Relaxed structures from a DFT study of B on Ge's site at the perfect screw dislocation in Ge (Fd-3m)

They can include metastable forms and reference structures, such as a clean host or a free molecule. Learned potentials proposed many of the starting structures, and made any amorphous part.

The host alone in the dipole's cell (Ge576), relaxed in r2SCAN:
576
Lattice="21.2816 -19.7002 2.0054 20.7081 19.7002 -2.014 0 0 16.0607" pbc="T T T"
Ge 30.173 10.252 -1.003
Ge 27.838 9.481 -0.773
Ge 13.868 6.903 -0.659
Ge 13.872 9.362 -0.724
Ge 25.522 6.196 -0.56
Ge 16.189 10.206 -0.583
Ge 23.175 10.287 -0.566
Ge 25.487 13.59 -0.606
Ge 18.554 6.139 -0.488
Ge 20.868 6.984 -0.477
Ge 20.857 9.443 -0.522
Ge 16.187 12.667 -0.549
Ge 23.166 12.749 -0.514
Ge 18.502 13.508 -0.471
Ge 18.588 3.681 -0.341
Ge 18.476 15.967 -0.335
Ge 20.782 16.822 -0.312
Ge 20.718 19.278 -0.056
Ge 14.191 -0.475 0.049
Ge 16.449 0.38 -0.032
Ge 40.812 0.404 0.003
Ge 5.839 0.471 0.084
Ge 30.069 0.55 0.289
Ge 25.752 -3.663 0.411
Ge 14.116 -2.939 0.374
Ge 5.715 2.92 0.373
Ge 36.073 3.624 0.399
Ge 33.758 2.757 0.523
Ge 28.07 -2.816 0.557
Ge 8.048 3.669 0.628
Ge 11.827 -6.296 0.747
Ge 11.837 -3.876 0.668
Ge 8.046 6.149 0.732
Ge 30.463 -6.971 0.871
Ge 31.35 6.971 0.879
Ge 10.36 9.42 1.01
Ge 31.358 9.432 0.952
Ge 9.473 -6.987 1.084
Ge 10.361 6.952 1.09
Ge 32.777 -6.168 1.229
Ge 28.996 6.279 1.216
Ge 12.697 10.193 1.236
Ge 32.775 -3.688 1.333
Ge 28.986 3.86 1.295
Ge 26.677 10.29 1.287
Ge 26.675 12.758 1.348
Ge 7.064 -2.775 1.44
Ge 12.753 2.798 1.404
Ge 15.051 6.107 1.398
Ge 17.362 9.402 1.442
Ge 24.35 9.473 1.424
Ge 15.013 13.483 1.447
Ge 22.042 6.169 1.538
Ge 17.371 6.942 1.493
Ge 24.357 7.014 1.458
Ge 19.679 10.244 1.485
Ge 19.668 12.703 1.53
Ge 21.982 13.546 1.519
Ge 4.749 -3.641 1.563
Ge 35.108 -2.938 1.588
Ge 26.707 2.921 1.589
Ge 15.071 3.645 1.55
Ge 10.755 -0.568 1.674
Ge 19.762 2.858 1.703
Ge 22.068 3.709 1.678
Ge 21.949 16.004 1.664
Ge 34.984 -0.489 1.878
Ge 26.633 0.457 1.913
Ge 17.542 -0.454 2.037
Ge 24.375 -0.397 1.995
Ge 2.292 0.439 1.988
Ge 12.972 0.369 1.963
Ge 19.843 0.404 1.983
Ge 37.302 0.374 1.985
Ge 6.974 -0.341 2.115
Ge 20.04 -16.84 2.274
Ge 22.345 -15.984 2.296
Ge 22.237 -3.699 2.304
Ge 17.596 -2.911 2.279
Ge 24.542 -2.844 2.348
Ge 22.321 -13.526 2.433
Ge 19.955 -7.001 2.439
Ge 22.269 -6.157 2.45
Ge 15.288 -3.756 2.384
Ge 37.256 2.823 2.355
Ge 4.544 3.74 2.387
Ge 17.656 -12.766 2.476
Ge 24.635 -12.685 2.51
Ge 17.648 -10.305 2.528
Ge 24.634 -10.225 2.544
Ge 19.966 -9.461 2.484
Ge 15.302 -6.213 2.523
Ge 15.335 -13.608 2.569
Ge 26.956 -6.922 2.62
Ge 10.626 -2.894 2.614
Ge 12.985 -9.497 2.736
Ge 26.951 -9.381 2.685
Ge 12.989 -7.047 2.742
Ge 29.31 -3.653 2.695
Ge 32.546 3.64 2.66
Ge 29.294 -6.127 2.814
Ge 9.201 3.006 2.763
Ge 32.545 6.109 2.804
Ge 30.098 0.596 2.93
Ge 9.103 0.596 3.048
Ge 30.175 10.266 3.018
Ge 33.981 -7.054 3.235
Ge 8.299 -6.13 3.163
Ge 30.195 3.005 3.215
Ge 11.55 6.113 3.17
Ge 8.316 -3.655 3.283
Ge 11.553 3.642 3.315
Ge 27.844 7.02 3.288
Ge 13.864 9.398 3.299
Ge 27.844 9.48 3.274
Ge 31.62 -2.892 3.362
Ge 13.873 6.932 3.364
Ge 16.19 10.214 3.433
Ge 23.172 10.278 3.447
Ge 25.483 13.578 3.396
Ge 18.547 6.13 3.525
Ge 25.522 6.202 3.463
Ge 20.863 6.977 3.534
Ge 20.854 9.436 3.49
Ge 16.181 12.673 3.467
Ge 23.165 12.738 3.498
Ge 18.495 13.516 3.546
Ge 36.281 -3.758 3.592
Ge 3.544 -2.837 3.632
Ge 16.264 2.817 3.618
Ge 25.541 3.744 3.591
Ge 38.589 -2.912 3.695
Ge 23.237 2.894 3.709
Ge 18.576 3.67 3.669
Ge 18.47 15.976 3.685
Ge 20.775 16.827 3.708
Ge 38.534 -0.454 3.936
Ge 27.97 -0.342 3.865
Ge 3.379 -0.393 3.985
Ge 21.005 -0.421 4.022
Ge 16.31 0.371 3.989
Ge 23.288 0.439 3.991
Ge 33.966 0.37 4.014
Ge 40.836 0.402 3.989
Ge 20.693 19.28 3.988
Ge 13.991 -0.49 4.098
Ge 5.637 0.458 4.066
Ge 23.522 -16.808 4.275
Ge 18.862 -16.028 4.318
Ge 18.765 -3.732 4.303
Ge 21.071 -2.877 4.279
Ge 31.75 -0.568 4.303
Ge 18.79 -6.19 4.441
Ge 25.743 -3.641 4.423
Ge 14.114 -2.939 4.388
Ge 5.712 2.921 4.39
Ge 36.066 3.644 4.429
Ge 18.833 -13.568 4.462
Ge 25.808 -13.503 4.52
Ge 21.15 -12.721 4.451
Ge 21.141 -10.26 4.494
Ge 23.46 -9.417 4.536
Ge 16.476 -7.03 4.518
Ge 23.454 -6.955 4.483
Ge 28.06 -2.777 4.542
Ge 14.165 -12.788 4.626
Ge 16.479 -9.49 4.552
Ge 25.774 -6.109 4.581
Ge 11.78 -3.689 4.644
Ge 33.747 2.799 4.572
Ge 28.129 -12.688 4.694
Ge 14.164 -10.332 4.693
Ge 28.13 -10.23 4.708
Ge 11.782 -6.168 4.749
Ge 7.991 3.859 4.684
Ge 8.001 6.279 4.763
Ge 30.467 -6.985 4.892
Ge 31.357 6.951 4.883
Ge 30.458 -9.446 4.965
Ge 10.365 9.428 5.026
Ge 31.356 9.418 4.961
Ge 9.466 -6.968 5.111
Ge 10.356 6.967 5.099
Ge 32.822 -6.298 5.229
Ge 29.042 6.151 5.245
Ge 32.831 -3.878 5.307
Ge 29.044 3.671 5.35
Ge 12.693 10.211 5.283
Ge 26.659 10.316 5.3
Ge 7.074 -2.817 5.42
Ge 15.051 6.09 5.411
Ge 24.344 9.472 5.441
Ge 26.657 12.771 5.368
Ge 12.764 2.759 5.452
Ge 17.37 6.937 5.509
Ge 24.348 7.013 5.475
Ge 17.363 9.399 5.456
Ge 19.682 10.242 5.498
Ge 19.673 12.703 5.541
Ge 15.015 13.484 5.472
Ge 21.989 13.55 5.531
Ge 4.755 -3.662 5.564
Ge 35.11 -2.94 5.601
Ge 26.71 2.922 5.605
Ge 15.081 3.623 5.57
Ge 22.033 6.173 5.552
Ge 9.073 0.55 5.689
Ge 19.754 2.859 5.713
Ge 22.059 3.714 5.689
Ge 21.96 16.011 5.674
Ge 35.186 -0.477 5.926
Ge 26.833 0.473 5.893
Ge 17.537 -0.457 6.002
Ge 6.857 -0.388 5.979
Ge 24.515 -0.389 6.003
Ge 19.819 0.403 5.971
Ge 37.443 0.376 6.007
Ge 12.855 0.324 6.128
Ge 2.286 0.436 6.056
Ge 20.046 -16.845 6.284
Ge 22.352 -15.995 6.307
Ge 22.247 -3.689 6.323
Ge 17.588 -2.911 6.284
Ge 22.327 -13.535 6.446
Ge 15.284 -3.761 6.402
Ge 24.56 -2.836 6.375
Ge 37.278 2.82 6.36
Ge 4.541 3.739 6.4
Ge 17.658 -12.756 6.495
Ge 24.642 -12.692 6.525
Ge 17.651 -10.296 6.546
Ge 19.969 -9.454 6.502
Ge 19.961 -6.994 6.459
Ge 15.301 -6.219 6.53
Ge 22.277 -6.149 6.467
Ge 15.339 -13.595 6.597
Ge 24.633 -10.233 6.558
Ge 26.95 -6.952 6.628
Ge 9.202 2.874 6.629
Ge 12.979 -9.497 6.72
Ge 26.959 -9.418 6.693
Ge 12.979 -7.037 6.705
Ge 29.27 -3.662 6.678
Ge 32.507 3.639 6.71
Ge 29.273 -6.133 6.822
Ge 10.627 -3.022 6.777
Ge 32.524 6.113 6.83
Ge 31.719 -0.615 6.944
Ge 30.172 10.251 7.027
Ge 10.726 -0.613 7.062
Ge 8.278 -6.127 7.189
Ge 31.622 -3.025 7.229
Ge 11.529 6.108 7.177
Ge 33.976 -7.032 7.302
Ge 8.276 -3.657 7.332
Ge 11.512 3.635 7.298
Ge 27.835 7.03 7.252
Ge 13.872 9.361 7.306
Ge 27.838 9.48 7.257
Ge 30.198 2.875 7.379
Ge 13.868 6.903 7.371
Ge 16.189 10.206 7.448
Ge 25.487 13.591 7.425
Ge 18.554 6.139 7.543
Ge 25.522 6.195 7.47
Ge 20.857 9.443 7.509
Ge 23.175 10.287 7.464
Ge 16.187 12.667 7.482
Ge 23.166 12.748 7.516
Ge 36.278 -3.759 7.605
Ge 3.566 -2.841 7.637
Ge 16.283 2.826 7.644
Ge 25.536 3.738 7.61
Ge 20.868 6.984 7.553
Ge 18.502 13.508 7.559
Ge 38.582 -2.91 7.721
Ge 23.228 2.893 7.714
Ge 18.588 3.681 7.689
Ge 18.476 15.967 7.695
Ge 20.782 16.823 7.718
Ge 33.848 0.322 7.877
Ge 38.53 -0.457 8.004
Ge 3.519 -0.392 8.007
Ge 20.982 -0.421 8.01
Ge 27.851 -0.387 8.029
Ge 16.449 0.38 7.998
Ge 23.283 0.436 7.956
Ge 40.812 0.405 8.034
Ge 20.717 19.278 7.975
Ge 14.191 -0.475 8.08
Ge 5.837 0.471 8.114
Ge 23.515 -16.806 8.302
Ge 18.873 -16.022 8.328
Ge 18.757 -3.726 8.315
Ge 21.063 -2.875 8.291
Ge 30.069 0.549 8.32
Ge 25.752 -3.664 8.441
Ge 14.116 -2.939 8.404
Ge 5.715 2.92 8.404
Ge 36.073 3.624 8.43
Ge 18.841 -13.564 8.473
Ge 25.81 -13.502 8.545
Ge 21.154 -12.72 8.462
Ge 21.144 -10.262 8.507
Ge 23.461 -9.42 8.55
Ge 16.466 -7.03 8.535
Ge 23.452 -6.961 8.499
Ge 18.782 -6.186 8.454
Ge 14.148 -12.775 8.645
Ge 16.473 -9.49 8.569
Ge 25.772 -6.126 8.593
Ge 28.07 -2.815 8.587
Ge 33.759 2.757 8.553
Ge 14.146 -10.307 8.707
Ge 11.837 -3.876 8.698
Ge 8.048 3.669 8.659
Ge 28.123 -12.666 8.762
Ge 28.126 -10.212 8.755
Ge 11.827 -6.296 8.778
Ge 8.046 6.149 8.762
Ge 30.462 -6.972 8.901
Ge 31.35 6.97 8.91
Ge 30.463 -9.439 8.981
Ge 10.36 9.419 9.041
Ge 31.358 9.432 8.983
Ge 9.473 -6.988 9.115
Ge 10.361 6.951 9.121
Ge 28.997 6.279 9.246
Ge 32.777 -6.169 9.26
Ge 28.986 3.859 9.325
Ge 12.697 10.192 9.267
Ge 26.677 10.29 9.317
Ge 32.775 -3.689 9.363
Ge 12.753 2.798 9.435
Ge 15.051 6.107 9.429
Ge 26.675 12.758 9.378
Ge 7.064 -2.776 9.469
Ge 17.371 6.943 9.523
Ge 24.357 7.013 9.488
Ge 17.362 9.402 9.473
Ge 24.35 9.473 9.454
Ge 19.679 10.244 9.516
Ge 15.012 13.483 9.477
Ge 21.982 13.547 9.55
Ge 4.749 -3.641 9.593
Ge 35.108 -2.938 9.619
Ge 26.708 2.921 9.62
Ge 15.072 3.645 9.581
Ge 22.042 6.169 9.569
Ge 19.668 12.703 9.56
Ge 10.756 -0.569 9.704
Ge 19.762 2.858 9.733
Ge 22.068 3.709 9.709
Ge 21.949 16.004 9.694
Ge 34.984 -0.489 9.908
Ge 26.633 0.457 9.944
Ge 24.376 -0.397 10.025
Ge 2.291 0.439 10.018
Ge 12.972 0.37 9.994
Ge 19.843 0.404 10.013
Ge 37.302 0.375 10.015
Ge 17.543 -0.453 10.067
Ge 6.973 -0.341 10.145
Ge 20.039 -16.84 10.304
Ge 22.345 -15.984 10.327
Ge 22.237 -3.699 10.334
Ge 17.596 -2.91 10.309
Ge 15.288 -3.755 10.414
Ge 24.542 -2.844 10.378
Ge 37.256 2.823 10.386
Ge 4.544 3.741 10.417
Ge 22.321 -13.526 10.463
Ge 17.656 -12.766 10.506
Ge 24.636 -12.685 10.54
Ge 19.966 -9.461 10.514
Ge 19.955 -7.001 10.47
Ge 22.269 -6.157 10.48
Ge 15.335 -13.608 10.599
Ge 17.648 -10.304 10.559
Ge 24.634 -10.224 10.574
Ge 15.302 -6.212 10.554
Ge 10.626 -2.894 10.644
Ge 26.951 -9.38 10.715
Ge 26.956 -6.922 10.651
Ge 29.31 -3.653 10.724
Ge 32.547 3.639 10.691
Ge 12.985 -9.497 10.766
Ge 12.989 -7.047 10.772
Ge 29.294 -6.127 10.844
Ge 9.201 3.006 10.793
Ge 32.545 6.109 10.835
Ge 30.097 0.595 10.961
Ge 30.175 10.266 11.049
Ge 9.103 0.596 11.076
Ge 8.3 -6.13 11.194
Ge 30.195 3.004 11.246
Ge 11.549 6.113 11.2
Ge 33.981 -7.054 11.265
Ge 8.315 -3.655 11.314
Ge 11.553 3.642 11.346
Ge 27.845 7.019 11.318
Ge 13.864 9.399 11.329
Ge 27.844 9.48 11.304
Ge 31.62 -2.892 11.392
Ge 13.873 6.932 11.394
Ge 25.483 13.578 11.427
Ge 25.523 6.202 11.493
Ge 20.854 9.436 11.52
Ge 16.19 10.214 11.464
Ge 23.172 10.278 11.478
Ge 16.181 12.673 11.497
Ge 23.165 12.738 11.528
Ge 36.281 -3.758 11.622
Ge 16.264 2.818 11.648
Ge 25.54 3.744 11.622
Ge 18.547 6.131 11.555
Ge 20.863 6.977 11.564
Ge 18.495 13.516 11.576
Ge 38.589 -2.912 11.726
Ge 3.545 -2.837 11.662
Ge 23.236 2.894 11.739
Ge 18.576 3.671 11.7
Ge 18.47 15.976 11.715
Ge 20.776 16.827 11.738
Ge 27.969 -0.343 11.896
Ge 38.535 -0.454 11.966
Ge 3.379 -0.393 12.015
Ge 16.31 0.371 12.019
Ge 23.288 0.439 12.022
Ge 33.966 0.37 12.044
Ge 40.836 0.402 12.02
Ge 20.694 19.28 12.019
Ge 13.991 -0.49 12.129
Ge 21.005 -0.421 12.053
Ge 5.637 0.458 12.096
Ge 23.521 -16.808 12.306
Ge 18.861 -16.028 12.348
Ge 18.765 -3.732 12.334
Ge 21.07 -2.876 12.31
Ge 31.75 -0.568 12.333
Ge 14.113 -2.939 12.419
Ge 5.712 2.922 12.42
Ge 18.833 -13.567 12.492
Ge 21.15 -12.721 12.482
Ge 21.141 -10.26 12.525
Ge 16.476 -7.03 12.548
Ge 23.453 -6.955 12.514
Ge 18.79 -6.19 12.471
Ge 25.742 -3.641 12.453
Ge 36.066 3.645 12.459
Ge 25.808 -13.502 12.55
Ge 16.48 -9.49 12.583
Ge 23.46 -9.417 12.566
Ge 25.773 -6.109 12.611
Ge 28.059 -2.778 12.572
Ge 33.747 2.799 12.603
Ge 14.165 -12.788 12.656
Ge 28.129 -12.687 12.725
Ge 14.164 -10.332 12.723
Ge 28.129 -10.23 12.739
Ge 11.78 -3.688 12.674
Ge 7.991 3.859 12.714
Ge 11.782 -6.168 12.779
Ge 8.001 6.279 12.793
Ge 30.466 -6.986 12.922
Ge 31.357 6.95 12.913
Ge 30.458 -9.447 12.995
Ge 31.356 9.417 12.992
Ge 9.467 -6.968 13.141
Ge 10.356 6.967 13.129
Ge 10.364 9.428 13.056
Ge 32.821 -6.297 13.259
Ge 32.831 -3.877 13.337
Ge 29.042 6.15 13.275
Ge 12.693 10.211 13.313
Ge 26.659 10.315 13.331
Ge 29.043 3.671 13.379
Ge 15.051 6.091 13.441
Ge 26.657 12.771 13.398
Ge 7.074 -2.817 13.451
Ge 12.765 2.76 13.483
Ge 17.37 6.937 13.539
Ge 24.348 7.013 13.505
Ge 17.363 9.399 13.486
Ge 24.344 9.473 13.471
Ge 19.682 10.242 13.529
Ge 15.015 13.484 13.502
Ge 4.756 -3.662 13.594
Ge 35.11 -2.94 13.631
Ge 26.71 2.922 13.635
Ge 15.081 3.623 13.6
Ge 22.033 6.172 13.583
Ge 19.673 12.703 13.571
Ge 21.99 13.55 13.561
Ge 9.073 0.549 13.717
Ge 19.753 2.859 13.744
Ge 22.059 3.714 13.72
Ge 21.96 16.011 13.705
Ge 26.833 0.473 13.924
Ge 17.536 -0.457 14.032
Ge 35.185 -0.477 13.957
Ge 6.857 -0.388 14.009
Ge 24.514 -0.389 14.034
Ge 19.819 0.403 14.001
Ge 37.443 0.376 14.037
Ge 2.287 0.436 14.087
Ge 12.855 0.325 14.159
Ge 20.046 -16.844 14.314
Ge 22.352 -15.994 14.337
Ge 17.588 -2.911 14.315
Ge 15.283 -3.761 14.432
Ge 22.247 -3.689 14.354
Ge 24.559 -2.836 14.405
Ge 37.277 2.82 14.391
Ge 4.541 3.739 14.43
Ge 22.327 -13.534 14.477
Ge 17.658 -12.755 14.525
Ge 19.969 -9.454 14.533
Ge 19.961 -6.994 14.489
Ge 22.277 -6.149 14.498
Ge 15.339 -13.595 14.627
Ge 24.642 -12.692 14.555
Ge 17.651 -10.295 14.576
Ge 24.633 -10.233 14.589
Ge 15.301 -6.219 14.56
Ge 12.979 -9.497 14.75
Ge 26.959 -9.418 14.723
Ge 12.979 -7.037 14.736
Ge 26.95 -6.951 14.659
Ge 29.27 -3.662 14.709
Ge 9.202 2.873 14.659
Ge 32.507 3.639 14.74
Ge 10.628 -3.021 14.808
Ge 29.273 -6.133 14.852
Ge 32.524 6.113 14.861
Ge 31.718 -0.615 14.975
Ge 10.726 -0.612 15.093
Ge 8.278 -6.126 15.219
Ge 11.529 6.109 15.207
Ge 33.975 -7.032 15.332
Ge 31.622 -3.025 15.259
Ge 11.512 3.635 15.328
Ge 27.834 7.03 15.282
Ge 8.277 -3.657 15.362
Ge 30.197 2.876 15.41
Ge 36.278 -3.759 15.635
Ge 25.535 3.739 15.64
Ge 3.566 -2.841 15.668
Ge 16.282 2.826 15.675
Ge 23.228 2.893 15.745
Ge 38.582 -2.91 15.752
Ge 33.848 0.322 15.907
Ge 38.53 -0.457 16.034
Ge 3.52 -0.392 16.037
Ge 20.982 -0.421 16.04
Ge 23.282 0.436 15.986
Ge 27.851 -0.387 16.059
Ge 23.515 -16.806 16.332
Ge 18.757 -3.726 16.345
Ge 21.063 -2.875 16.321
Ge 18.873 -16.022 16.358
Ge 18.84 -13.564 16.503
Ge 21.154 -12.72 16.492
Ge 21.144 -10.262 16.537
Ge 23.452 -6.961 16.53
Ge 18.782 -6.186 16.485
Ge 25.81 -13.502 16.575
Ge 16.473 -9.49 16.6
Ge 23.461 -9.42 16.58
Ge 16.466 -7.03 16.565
Ge 25.772 -6.125 16.624
Ge 14.148 -12.775 16.675
Ge 14.146 -10.307 16.737
Ge 28.123 -12.666 16.792
Ge 28.126 -10.212 16.785
Ge 30.463 -9.439 17.012
